Relaxed crystal structures

In(IO3)3 (P63), relaxed in HSE06+D3:
{"group": "P6_3", "cell": {"a": 9.557, "c": 5.135}, "sites": [["In", "2b", "1/3", "2/3", 0.088], ["I", "6c", 0.3346, 0.3159, -0.0413], ["O", "6c", 0.2297, 0.1691, 0.7152], ["O", "6c", 0.538, 0.4187, 0.8177], ["O", "6c", 0.2845, 0.4658, 0.8447]]}

InOI (Pmmn), relaxed in HSE06+D3:
{"group": "Pmmn", "origin": 2, "cell": {"a": 3.787, "b": 4.002, "c": 9.215}, "sites": [["In", "2b", 0.25, 0.75, 0.1059], ["O", "2a", 0.25, 0.25, 0.0291], ["I", "2a", 0.25, 0.25, 0.6627]]}

SrInIO6 (P312), relaxed in HSE06+D3:
{"group": "P312", "cell": {"a": 5.367, "c": 5.184}, "sites": [["Sr", "1a", 0, 0, 0], ["In", "1d", "1/3", "2/3", 0.5], ["I", "1f", "2/3", "1/3", 0.5], ["O", "6l", 0.391, 0.3525, 0.293]]}

ZnInIO6 (P321), relaxed in HSE06+D3:
{"group": "P321", "cell": {"a": 8.664, "c": 4.758}, "sites": [["In", "3e", 0.3693, 0, 0], ["Zn", "3f", 0.7101, 0, 0.5], ["I", "1a", 0, 0, 0], ["I", "2d", "1/3", "2/3", 0.5091], ["O", "6g", 0.114, 0.909, 0.7811], ["O", "6g", 0.4088, 0.5395, 0.7301], ["O", "6g", 0.2377, 0.7766, 0.2897]]}

InIO5 (C2/m), relaxed in HSE06+D3:
{"group": "C2/m", "cell": {"a": 5.622, "b": 14.798, "c": 4.793, "beta": 95.37}, "sites": [["In", "4g", 0, 0.1856, 0], ["I", "4g", 0, 0.3995, 0], ["O", "4i", 0.3909, 0, 0.2152], ["O", "8j", 0.7833, 0.1016, 0.2227], ["O", "8j", 0.3646, 0.1908, 0.2129]]}

InIO5 (C2/c), relaxed in HSE06+D3:
{"group": "C2/c", "cell": {"a": 7.236, "b": 7.423, "c": 7.202, "beta": 119.25}, "sites": [["I", "4a", 0, 0, 0], ["In", "4b", 0, 0.5, 0], ["O", "4e", 0, 0.0833, 0.25], ["O", "8f", 0.2948, -0.0293, 0.1494], ["O", "8f", 1.0328, 0.2305, 0.9491]]}

CdInIO6 (P321), relaxed in HSE06+D3:
{"group": "P321", "cell": {"a": 8.893, "c": 4.976}, "sites": [["Cd", "3e", 0.3785, 0, 0], ["In", "3f", 0.7088, 0, 0.5], ["I", "1a", 0, 0, 0], ["I", "2d", "1/3", "2/3", 0.5078], ["O", "6g", 0.109, 0.911, 0.7864], ["O", "6g", 0.4006, 0.5374, 0.7195], ["O", "6g", 0.2396, 0.7738, 0.2956]]}

HgInIO6 (P321), relaxed in HSE06+D3:
{"group": "P321", "cell": {"a": 8.935, "c": 5.059}, "sites": [["Hg", "3e", 0.3843, 0, 0], ["In", "3f", 0.7115, 0, 0.5], ["I", "1a", 0, 0, 0], ["I", "2d", "1/3", "2/3", 0.5045], ["O", "6g", 0.1061, 0.9097, 0.7873], ["O", "6g", 0.3971, 0.5353, 0.7133], ["O", "6g", 0.2377, 0.7717, 0.2965]]}

ZnInIO6 (P42nm), relaxed in HSE06+D3:
{"group": "P4_2nm", "cell": {"a": 4.706, "c": 9.308}, "sites": [["I", "2a", 0, 0, 0], ["In", "2a", 0, 0, 0.3361], ["Zn", "2a", 0, 0, 0.6655], ["O", "4c", 0.2804, 0.2804, 0.0028], ["O", "4c", 0.3166, 0.3166, 0.3483], ["O", "4c", 0.3104, 0.3104, 0.6481]]}

CdInIO6 (P321), relaxed in HSE06+D3:
{"group": "P321", "cell": {"a": 8.931, "c": 4.856}, "sites": [["In", "3e", 0.369, 0, 0], ["Cd", "3f", 0.7108, 0, 0.5], ["I", "1a", 0, 0, 0], ["I", "2d", "1/3", "2/3", 0.5111], ["O", "6g", 0.1205, 0.9217, 0.7871], ["O", "6g", 0.4128, 0.5495, 0.734], ["O", "6g", 0.2528, 0.7829, 0.2908]]}

CdInIO6 (P42nm), relaxed in HSE06+D3:
{"group": "P4_2nm", "cell": {"a": 4.825, "c": 9.594}, "sites": [["I", "2a", 0, 0, 0], ["In", "2a", 0, 0, 0.3359], ["Cd", "2a", 0, 0, 0.6651], ["O", "4c", 0.2731, 0.2731, 0.994], ["O", "4c", 0.3112, 0.3112, 0.3589], ["O", "4c", 0.3214, 0.3214, 0.6482]]}
